Relaxed surfaces of WSbI (P63mc)

Miller indices refer to the conventional cell with roughly a = 3.6 Å, c = 14.2 Å. A slab's termination, or an adsorbate's site, needn't be the most stable one. Unless it was free, the lattice is the bulk crystal's, which may come from another functional.

A (20-23) slab (32 I, 32 Sb and 32 W atoms), relaxed in r2SCAN+rVV10 with the first 36 atoms held:
96
Lattice="7.0373 0 0 1.7593 29.8526 0 0 0 26.5851" pbc="T T F"
Sb 3.519 26.037 11.568
Sb 7.037 26.037 11.568
W 1.759 16.561 11.721
W 5.278 16.561 11.721
Sb 1.759 3.569 11.81
Sb 5.278 3.569 11.81
I 3.519 7.106 11.881
I 7.037 7.106 11.881
W 1.759 23.947 11.963
W 5.278 23.947 11.963
I 3.519 14.491 12.122
I 7.037 14.491 12.122
Sb 3.519 10.644 13.019
Sb 7.037 10.644 13.019
W 1.759 1.169 13.172
W 5.278 1.169 13.172
Sb 3.519 18.029 13.26
Sb 7.037 18.029 13.26
I 1.759 21.565 13.331
I 5.278 21.565 13.331
W 1.759 8.554 13.413
W 5.278 8.554 13.413
I 1.759 28.951 13.573
I 5.278 28.951 13.573
Sb 1.759 25.103 14.469
Sb 5.278 25.103 14.469
W 3.519 15.628 14.622
W 7.037 15.628 14.622
Sb 3.519 2.636 14.711
Sb 7.037 2.636 14.711
I 1.759 6.173 14.781
I 5.278 6.173 14.781
W 3.519 23.014 14.864
W 7.037 23.014 14.864
I 1.759 13.558 15.023
I 5.278 13.558 15.023
I 6.852 1.538 5.851
I 3.297 0.367 6.849
I 1.775 23.176 7.298
I 5.29 23.923 7.377
I 5.265 16.443 7.571
W 1.103 1.634 8.328
W 5.523 1.622 8.27
Sb 1.808 26.753 8.291
I 1.76 7.967 8.727
I 5.281 8.647 8.788
I 1.756 15.394 8.847
Sb 6.797 3.903 8.908
Sb 3.355 3.333 8.982
W 7.288 24.783 9.146
Sb 5.261 26.637 9.086
W 3.3 24.734 9.185
W 3.788 17.107 9.834
W 6.758 17.096 9.823
I 7.132 29.347 9.916
Sb 1.759 11.523 9.987
Sb 1.744 18.949 10.266
I 3.533 29.712 10.313
I 7.041 22.438 10.425
Sb 5.285 19.217 10.463
I 3.516 22.391 10.455
W 3.322 9.453 10.59
W 7.24 9.455 10.596
Sb 5.273 11.406 10.564
W 6.833 1.766 10.672
W 3.92 1.482 11.04
Sb 5.348 9.987 15.831
Sb 1.641 9.803 15.931
Sb 1.768 17.468 15.888
Sb 5.272 17.467 15.88
W 3.748 0.289 15.991
W 6.939 0.297 15.993
W 3.682 7.838 16.215
W 6.881 7.75 16.307
I 3.523 20.619 16.533
W 1.449 22.478 16.775
W 5.596 22.476 16.783
I 7.106 28.029 16.84
I 3.585 28.402 16.966
Sb 1.826 1.907 17.15
W 2.024 15.104 17.206
W 5.034 15.104 17.211
Sb 3.528 24.284 17.396
Sb 7.037 24.618 17.424
Sb 5.331 1.719 17.607
I 6.838 5.376 17.983
W 1.903 7.343 17.992
Sb 7.046 16.702 18.209
W 4.754 7.228 18.279
I 7.048 13.422 18.302
I 7.045 20.711 18.342
I 3.528 13.287 18.645
Sb 3.536 16.885 18.589
Sb 3.417 9.496 18.657
Sb 6.841 9.044 18.83
I 3.168 5.488 19.668

A (11-20) slab (14 I, 14 Sb and 14 W atoms), relaxed in r2SCAN+rVV10 with the first 18 atoms held:
42
Lattice="6.0945 0 0 0 14.2092 0 0 0 25.2959" pbc="T T F"
I 4.063 1.667 10.889
W 2.031 3.515 10.889
Sb 4.063 5.383 10.889
I 2.031 8.771 10.889
W 4.063 10.619 10.889
Sb 2.031 12.488 10.889
I 1.016 1.667 12.648
W 5.079 3.515 12.648
Sb 1.016 5.383 12.648
I 5.079 8.771 12.648
W 1.016 10.619 12.648
Sb 5.079 12.488 12.648
I 4.063 1.667 14.407
W 2.031 3.515 14.407
Sb 4.063 5.383 14.407
I 2.031 8.771 14.407
W 4.063 10.619 14.407
Sb 2.031 12.488 14.407
I 3.047 3.043 5.8
I 3.047 10.148 5.8
I 0.036 1.565 7.594
I 6.058 8.67 7.594
Sb 4.17 4.999 7.802
Sb 1.924 12.103 7.802
W 1.935 3.369 8.413
W 4.159 10.474 8.413
Sb 1.15 5.681 9.325
Sb 4.945 12.786 9.325
W 5.621 3.465 9.536
W 0.473 10.569 9.536
W 5.449 3.526 15.848
W 0.646 10.631 15.848
Sb 1.061 5.604 16.027
Sb 5.034 12.708 16.027
W 1.762 3.086 16.818
W 4.332 10.19 16.818
I 2.647 0.699 17.81
Sb 3.811 4.543 17.829
I 3.447 7.804 17.81
Sb 2.284 11.648 17.829
I 5.76 2.395 18.506
I 0.334 9.5 18.506

A (20-23) slab (16 I, 16 Sb and 16 W atoms), relaxed in r2SCAN+rVV10 with the first 21 atoms held:
48
Lattice="3.5186 0 0 1.7593 29.8526 0 0 0 25.447" pbc="T T F"
Sb 3.519 18.029 10.513
I 1.759 21.565 10.583
W 1.759 8.554 10.666
I 1.759 28.951 10.825
Sb 1.759 25.103 11.721
W 3.519 15.628 11.874
Sb 3.519 2.636 11.963
I 1.759 6.173 12.034
W 3.519 23.014 12.116
I 1.759 13.558 12.275
Sb 1.759 9.711 13.172
W 3.519 0.235 13.325
Sb 1.759 17.096 13.413
I 3.519 20.632 13.484
W 3.519 7.621 13.566
I 3.519 28.018 13.726
Sb 3.519 24.17 14.622
W 1.759 14.695 14.775
Sb 1.759 1.703 14.864
I 3.519 5.239 14.934
W 1.759 22.081 15.017
I 1.759 0.126 6.825
I 3.519 6.245 7.14
I 3.519 22.716 7.476
Sb 1.759 10.177 7.957
Sb 1.759 17.805 8.191
I 3.519 14.162 8.406
W 3.519 1.508 8.547
W 3.519 8.215 8.845
Sb 3.519 25.945 8.844
Sb 1.759 3.567 8.997
W 1.759 23.933 9.29
W 1.759 15.754 9.963
W 1.759 1.175 10.443
Sb 3.519 10.753 10.372
W 1.759 7.424 15.502
I 3.519 11.457 15.737
Sb 3.519 16.619 16.032
W 3.519 29.192 16.118
W 3.519 14.037 16.477
W 3.519 21.378 16.835
I 1.759 27.264 17.062
Sb 3.519 8.939 17.164
Sb 3.519 0.891 17.504
Sb 1.759 23.331 17.562
I 1.759 19.419 17.846
I 1.759 6.31 18.13
I 1.759 13.837 18.709

A (10-11) slab (10 I, 10 Sb and 10 W atoms), relaxed in r2SCAN+rVV10 with the first 10 atoms held:
30
Lattice="3.5186 0 0 1.7593 14.5323 0 0 0 29.1408" pbc="T T F"
Sb 3.519 11.358 12.231
W 1.759 9.318 12.832
W 1.759 1.946 13.329
I 1.759 14.458 13.935
I 1.759 7.085 14.431
Sb 3.519 3.56 14.714
Sb 1.759 10.719 15.21
W 3.519 8.679 15.812
W 3.519 1.307 16.308
I 3.519 13.819 16.914
I 3.518 0.899 7.148
I 1.757 8.599 8.22
W 1.758 2.478 8.686
Sb 3.518 4.565 8.657
Sb 1.757 11.908 9.321
W 3.516 9.943 9.922
W 3.518 2.647 10.686
I 1.759 0.449 10.782
I 3.518 7.67 11.4
Sb 1.759 4.347 11.952
Sb 1.758 3.176 17.469
I 3.517 6.476 17.633
Sb 3.515 10.479 17.992
W 1.756 8.449 18.624
W 1.763 0.926 18.978
Sb 3.521 2.682 20.076
I 1.763 13.74 20.289
W 3.515 7.746 20.429
Sb 1.755 9.717 21.13
I 1.757 5.769 21.416

A (10-11) slab (10 I, 10 Sb and 10 W atoms), relaxed in r2SCAN+rVV10 with the first 10 atoms held:
30
Lattice="3.5186 0 0 1.7593 14.5323 0 0 0 29.1408" pbc="T T F"
Sb 3.519 11.358 12.231
W 1.759 9.318 12.832
W 1.759 1.946 13.329
I 1.759 14.458 13.935
I 1.759 7.085 14.431
Sb 3.519 3.56 14.714
Sb 1.759 10.719 15.21
W 3.519 8.679 15.812
W 3.519 1.307 16.308
I 3.519 13.819 16.914
I 3.519 0.902 7.145
I 1.761 8.587 8.225
Sb 3.519 4.57 8.644
W 1.76 2.484 8.687
Sb 1.761 11.894 9.335
W 3.52 9.93 9.93
W 3.519 2.664 10.682
I 1.759 0.466 10.779
I 3.519 7.661 11.405
Sb 1.759 4.357 11.969
Sb 1.759 3.025 17.58
I 3.519 6.382 17.553
Sb 3.52 10.413 18.011
W 1.76 8.349 18.522
W 1.757 0.801 19.136
I 1.757 13.398 20.156
W 3.52 7.397 20.284
Sb 3.516 2.214 20.587
I 1.761 5.347 21.072
Sb 1.761 9.292 21.154

A (11-28) slab (18 I, 18 Sb and 18 W atoms), relaxed in r2SCAN+rVV10 with the first 18 atoms held:
54
Lattice="6.0945 0 0 0 19.9999 0 0 0 27.3549" pbc="T T F"
I 5.079 4.994 12.37
W 4.063 7.545 12.42
I 1.016 14.994 12.37
W 2.031 17.545 12.42
Sb 1.016 0.11 12.485
Sb 5.079 10.11 12.485
I 2.031 3.755 13.62
I 4.063 13.755 13.62
W 1.016 6.307 13.67
Sb 2.031 8.872 13.735
W 5.079 16.307 13.67
Sb 4.063 18.872 13.735
I 5.079 2.517 14.87
W 4.063 5.069 14.92
I 1.016 12.517 14.87
W 2.031 15.068 14.92
Sb 5.079 7.634 14.985
Sb 1.016 17.634 14.985
I 1.066 0.513 7.365
I 5.029 10.513 7.365
I 2.204 8.356 7.568
I 3.89 18.356 7.568
W 5.116 0.097 9.341
W 0.978 10.097 9.341
I 5.119 7.469 9.77
I 0.975 17.469 9.77
W 3.569 9.733 9.857
W 2.525 19.733 9.857
Sb 0.986 1.961 10.229
Sb 5.108 11.961 10.229
I 2.09 6.122 11.005
I 4.004 16.122 11.005
W 1.058 8.61 11.239
W 5.037 18.61 11.239
Sb 4.064 1.303 11.435
Sb 2.031 11.303 11.435
W 1.009 4.299 16.048
W 5.085 14.298 16.048
Sb 2.16 6.776 16.186
Sb 3.935 16.776 16.186
I 2.207 0.682 16.344
I 3.887 10.682 16.344
W 3.596 2.999 17.25
W 2.499 12.999 17.25
Sb 5.108 5.618 17.454
Sb 0.987 15.618 17.454
W 0.992 2.628 17.786
W 5.103 12.628 17.786
I 5.104 0.635 18.272
I 0.99 10.635 18.272
Sb 2.128 4.792 18.736
Sb 3.967 14.792 18.736
Sb 5.049 3.614 19.522
Sb 1.045 13.613 19.522

A (21-30) slab (20 I, 20 Sb and 20 W atoms), relaxed in r2SCAN+rVV10 with the first 24 atoms held:
60
Lattice="9.3094 0 0 0 14.2092 0 0 0 25.4896" pbc="T T F"
W 1.33 3.515 10.825
I 1.33 8.771 10.825
Sb 1.33 12.488 10.825
I 3.325 1.667 11.209
Sb 3.325 5.383 11.209
W 3.325 10.619 11.209
W 7.315 3.515 11.977
I 7.315 8.771 11.977
Sb 7.315 12.488 11.977
I 0 1.667 12.361
Sb 0 5.383 12.361
W 0 10.619 12.361
W 3.99 3.515 13.129
I 3.99 8.771 13.129
Sb 3.99 12.488 13.129
I 5.985 1.667 13.513
Sb 5.985 5.383 13.513
W 5.985 10.619 13.513
W 0.665 3.515 14.28
I 0.665 8.771 14.28
Sb 0.665 12.488 14.28
I 2.66 1.667 14.664
Sb 2.66 5.383 14.664
W 2.66 10.619 14.664
I 2.055 9.279 6.858
I 0.064 2.061 7.081
I 4.065 1.885 7.497
Sb 4.125 4.982 7.588
Sb 2.759 12.336 7.738
I 7.929 9.204 8.224
W 1.952 3.492 8.45
I 4.729 7.68 8.774
W 4.128 10.266 8.944
Sb 8.139 12.405 8.874
Sb 0.745 5.771 9.019
W 0.897 10.634 9.01
W 8.662 3.481 9.344
W 4.789 3.527 9.775
Sb 4.612 12.783 9.949
I 6.767 1.592 9.956
Sb 6.773 5.4 10.076
W 6.4 10.64 10.121
W 6.9 3.535 15.369
Sb 6.526 12.504 15.414
Sb 8.687 5.679 15.541
I 6.532 8.696 15.533
W 8.51 10.632 15.715
W 4.637 10.586 16.146
W 9.171 3.162 16.546
W 3.092 3.529 16.479
Sb 3.245 12.876 16.471
Sb 5.16 5.301 16.616
I 8.57 0.575 16.716
W 2.038 10.597 17.04
I 5.37 2.1 17.266
Sb 1.231 5.232 17.752
Sb 9.175 12.087 17.902
I 9.234 8.99 17.993
I 3.925 9.166 18.409
I 1.935 2.174 18.631

A (10-12) slab (10 I, 10 Sb and 10 W atoms), relaxed in r2SCAN+rVV10 with the first 10 atoms held:
30
Lattice="3.5186 0 0 0 15.4611 0 0 0 28.3405" pbc="T T F"
W 1.759 7.758 11.832
Sb 0 1.744 12.569
I 1.759 5.258 12.971
W 0 14.687 13.699
I 1.759 12.588 13.905
Sb 1.759 8.674 14.436
W 0 6.556 14.633
Sb 1.759 0.543 15.369
I 0 4.057 15.772
W 1.759 13.486 16.5
I 1.759 8.012 7.282
I 1.759 14.591 7.317
W 0 0.448 9.096
Sb 1.759 10.945 9.068
W 0 8.911 9.274
Sb 1.759 2.507 9.401
I 0 6.341 10.114
I 0 13.568 10.901
W 1.759 0.269 11.079
Sb 0 9.884 11.82
I 0 11.32 16.665
Sb 0 7.801 17.13
W 1.759 5.681 17.288
Sb 0 15.15 17.949
W 0 4.763 18.997
W 0 12.638 18.991
I 1.759 2.678 19.662
Sb 1.759 6.599 19.984
I 1.759 10.706 19.975
Sb 1.759 14.156 20.42

A (0001) slab (2 I, 2 Sb and 2 W atoms), relaxed in r2SCAN+rVV10 with the first 2 atoms held:
6
Lattice="3.5186 0 0 -1.7593 3.0472 0 0 0 25.5612" pbc="T T F"
Sb 1.759 1.016 11.087
I 0 2.031 14.475
I 1.759 1.016 7.346
W 0 2.031 9.202
W 1.759 1.016 16.32
Sb 0 2.031 18.217

A (10-15) slab (12 I, 12 Sb and 12 W atoms), relaxed in r2SCAN+rVV10 with the first 16 atoms held:
36
Lattice="3.5186 0 0 1.7593 20.8337 0 0 0 28.1959" pbc="T T F"
W 1.759 7.986 11.839
I 1.759 5.239 11.873
W 3.519 18.031 12.185
Sb 3.519 20.791 12.166
Sb 3.519 10.003 12.513
I 3.519 13.799 13.605
W 3.519 5.757 13.917
I 3.519 3.011 13.951
Sb 1.759 18.562 14.245
W 1.759 15.802 14.264
Sb 1.759 7.774 14.591
I 1.759 11.571 15.683
I 1.759 0.782 16.03
W 1.759 3.529 15.996
W 3.519 13.574 16.342
Sb 3.519 16.334 16.323
I 1.759 20.647 6.361
I 1.759 10.082 7.643
W 1.759 0.318 8.547
I 3.519 18.128 9.177
Sb 3.519 2.044 9.729
I 3.519 7.518 9.719
W 3.519 10.265 9.811
W 1.759 20.111 10.162
Sb 1.759 12.218 10.408
I 1.759 16.046 11.52
Sb 3.519 5.618 16.638
W 3.519 1.943 18.011
W 1.759 11.815 18.337
Sb 1.759 14.54 18.365
I 3.519 9.653 18.497
I 1.759 18.883 18.511
Sb 1.759 3.955 18.801
W 1.759 0.18 18.94
Sb 3.519 12.704 20.228
Sb 3.519 1.25 20.742

A (10-15) slab (12 I, 12 Sb and 12 W atoms), relaxed in r2SCAN+rVV10 with the first 16 atoms held:
36
Lattice="3.5186 0 0 1.7593 20.8337 0 0 0 28.1959" pbc="T T F"
W 1.759 7.986 11.839
I 1.759 5.239 11.873
W 3.519 18.031 12.185
Sb 3.519 20.791 12.166
Sb 3.519 10.003 12.513
I 3.519 13.799 13.605
W 3.519 5.757 13.917
I 3.519 3.011 13.951
Sb 1.759 18.562 14.245
W 1.759 15.802 14.264
Sb 1.759 7.774 14.591
I 1.759 11.571 15.683
I 1.759 0.782 16.03
W 1.759 3.529 15.996
W 3.519 13.574 16.342
Sb 3.519 16.334 16.323
I 1.759 20.541 6.35
I 1.759 10.074 7.642
W 1.759 0.233 8.514
I 3.519 18.124 9.158
Sb 3.519 1.98 9.651
I 3.519 7.515 9.719
W 3.519 10.26 9.812
W 1.759 20.062 10.198
Sb 1.759 12.215 10.404
I 1.759 16.042 11.516
Sb 3.519 5.616 16.641
W 3.519 1.966 18.004
W 1.759 11.878 18.323
Sb 1.759 14.592 18.383
I 1.759 18.913 18.55
I 3.519 9.727 18.551
Sb 1.759 3.966 18.809
W 1.759 0.223 18.959
Sb 3.519 12.8 20.214
Sb 3.519 1.306 20.753

A (10-13) slab (20 I, 20 Sb and 20 W atoms), relaxed in r2SCAN+rVV10 with the first 24 atoms held:
60
Lattice="3.5186 0 0 0 33.7918 0 0 0 27.7101" pbc="T T F"
Sb 0 15.378 12.225
Sb 1.759 32.274 12.225
W 0 4.534 12.495
W 1.759 21.43 12.495
Sb 1.759 6.655 12.652
Sb 0 23.551 12.652
I 1.759 10.603 12.777
I 0 27.499 12.777
W 0 12.707 12.922
W 1.759 29.603 12.922
I 0 1.881 13.204
I 1.759 18.777 13.204
Sb 1.759 13.729 14.788
Sb 0 30.625 14.788
W 1.759 2.885 15.058
W 0 19.781 15.058
Sb 0 5.006 15.215
Sb 1.759 21.902 15.215
I 0 8.955 15.339
I 1.759 25.851 15.339
W 1.759 11.059 15.485
W 0 27.954 15.485
I 1.759 0.232 15.767
I 0 17.128 15.767
I 0 30.626 6.639
I 1.759 13.682 6.653
I 0 3.687 6.848
Sb 1.759 8.112 7.422
I 1.759 22.415 7.929
W 0 6 8.038
W 0 14.775 8.616
W 1.759 31.692 8.6
Sb 1.759 16.758 9.297
Sb 0 33.669 9.299
W 1.759 6.159 9.842
Sb 0 8.343 9.936
I 0 12.084 9.982
W 0 23.148 9.975
I 1.759 28.981 9.993
Sb 1.759 25.183 10.07
I 1.759 3.572 10.545
W 1.759 14.225 10.463
W 0 31.123 10.451
I 0 20.46 10.564
W 0 2.15 16.939
Sb 0 13.126 17.316
W 1.759 20.37 17.391
Sb 1.759 30.117 17.359
W 1.759 27.465 17.52
W 0 10.48 17.562
Sb 1.759 4.003 17.867
W 0 18.655 17.926
I 1.759 8.464 18.636
I 0 25.436 18.677
I 1.759 16.442 19.104
Sb 0 21.828 19.146
I 0 0.606 19.193
Sb 1.759 11.812 19.345
Sb 0 28.78 19.35
Sb 1.759 19.532 20.109

A (10-13) slab (20 I, 20 Sb and 20 W atoms), relaxed in r2SCAN+rVV10 with the first 24 atoms held:
60
Lattice="3.5186 0 0 0 33.7918 0 0 0 27.7101" pbc="T T F"
Sb 0 15.378 12.225
Sb 1.759 32.274 12.225
W 0 4.534 12.495
W 1.759 21.43 12.495
Sb 1.759 6.655 12.652
Sb 0 23.551 12.652
I 1.759 10.603 12.777
I 0 27.499 12.777
W 0 12.707 12.922
W 1.759 29.603 12.922
I 0 1.881 13.204
I 1.759 18.777 13.204
Sb 1.759 13.729 14.788
Sb 0 30.625 14.788
W 1.759 2.885 15.058
W 0 19.781 15.058
Sb 0 5.006 15.215
Sb 1.759 21.902 15.215
I 0 8.955 15.339
I 1.759 25.851 15.339
W 1.759 11.059 15.485
W 0 27.954 15.485
I 1.759 0.232 15.767
I 0 17.128 15.767
I 1.759 13.577 6.665
I 0 30.525 6.654
I 0 3.69 6.836
Sb 1.759 8.109 7.446
I 1.759 22.387 7.932
W 0 5.993 8.041
W 0 14.675 8.603
W 1.759 31.602 8.597
Sb 1.759 16.661 9.235
Sb 0 33.587 9.246
W 1.759 6.14 9.851
Sb 0 8.323 9.962
I 0 12.072 9.963
W 0 23.114 9.982
I 1.759 28.965 9.976
Sb 1.759 25.153 10.071
I 1.759 3.551 10.545
W 1.759 14.179 10.518
W 0 31.085 10.498
I 0 20.43 10.567
W 0 2.127 16.934
Sb 0 13.162 17.318
W 1.759 20.392 17.405
Sb 1.759 30.136 17.352
W 0 10.516 17.546
W 1.759 27.487 17.511
Sb 1.759 3.994 17.859
W 0 18.672 17.916
I 1.759 8.502 18.648
I 0 25.461 18.692
I 1.759 16.491 19.137
Sb 0 21.884 19.131
I 0 0.589 19.188
Sb 1.759 11.846 19.342
Sb 0 28.801 19.346
Sb 1.759 19.567 20.107

A (10-10) slab (30 I, 30 Sb and 30 W atoms), relaxed in r2SCAN+rVV10 with the first 36 atoms held:
90
Lattice="10.5559 0 0 3.5186 14.2092 0 0 0 27.9446" pbc="T T F"
W 1.759 3.59 11.433
W 5.278 3.59 11.433
W 8.797 3.59 11.433
Sb 5.278 8.826 11.433
Sb 8.797 8.826 11.433
Sb 12.315 8.826 11.433
I 5.278 12.543 11.433
I 8.797 12.543 11.433
I 12.315 12.543 11.433
Sb 1.759 1.721 13.464
Sb 5.278 1.721 13.464
Sb 8.797 1.721 13.464
I 1.759 5.438 13.464
I 5.278 5.438 13.464
I 8.797 5.438 13.464
W 5.278 10.694 13.464
W 8.797 10.694 13.464
W 12.315 10.694 13.464
W 3.519 3.59 14.48
W 7.037 3.59 14.48
W 10.556 3.59 14.48
Sb 3.519 8.826 14.48
Sb 7.037 8.826 14.48
Sb 10.556 8.826 14.48
I 3.519 12.543 14.48
I 7.037 12.543 14.48
I 10.556 12.543 14.48
Sb 3.519 1.721 16.512
Sb 7.037 1.721 16.512
Sb 10.556 1.721 16.512
I 3.519 5.438 16.512
I 7.037 5.438 16.512
I 10.556 5.438 16.512
W 3.519 10.694 16.512
W 7.037 10.694 16.512
W 10.556 10.694 16.512
I 3.974 11.775 6.429
I 10.923 12.432 6.745
I 8.854 4.62 7.094
I 1.836 5.07 7.071
I 5.345 5.172 7.131
Sb 5.309 1.64 7.507
Sb 1.854 1.564 7.626
Sb 8.864 1.508 8.244
W 12.672 10.679 8.175
I 7.272 12.498 8.167
Sb 7.397 8.851 8.282
W 9.503 10.799 8.299
Sb 3.601 8.43 8.363
W 3.594 3.492 8.546
Sb 10.851 8.559 8.47
W 5.167 10.564 8.572
W 6.903 3.41 8.688
W 10.806 3.388 8.679
W 3.345 10.677 10.322
I 3.528 5.485 10.384
I 7.047 5.518 10.38
I 10.561 5.473 10.388
W 7.179 10.681 10.38
W 10.503 10.691 10.467
Sb 3.521 1.647 10.558
Sb 6.989 1.559 10.66
Sb 10.603 1.553 10.689
Sb 5.324 8.659 17.255
Sb 12.268 8.664 17.287
Sb 8.799 8.752 17.386
W 1.706 3.586 17.477
W 5.105 3.573 17.623
W 8.937 3.576 17.565
I 5.282 12.576 17.557
I 8.808 12.585 17.56
I 12.326 12.627 17.567
W 5.529 10.491 19.268
W 12.181 10.516 19.257
W 6.924 3.462 19.375
W 8.875 10.595 19.4
Sb 2.053 1.456 19.474
Sb 5.359 1.326 19.582
W 11.261 3.695 19.645
Sb 9.154 1.747 19.665
Sb 3.583 8.612 19.701
W 3.875 3.576 19.77
I 9.031 5.394 19.779
Sb 7.132 8.669 20.321
Sb 10.587 8.746 20.442
I 10.625 12.279 20.814
I 3.577 11.724 20.852
I 7.116 12.175 20.872
I 2.125 5.327 21.201
I 5.731 4.675 21.517
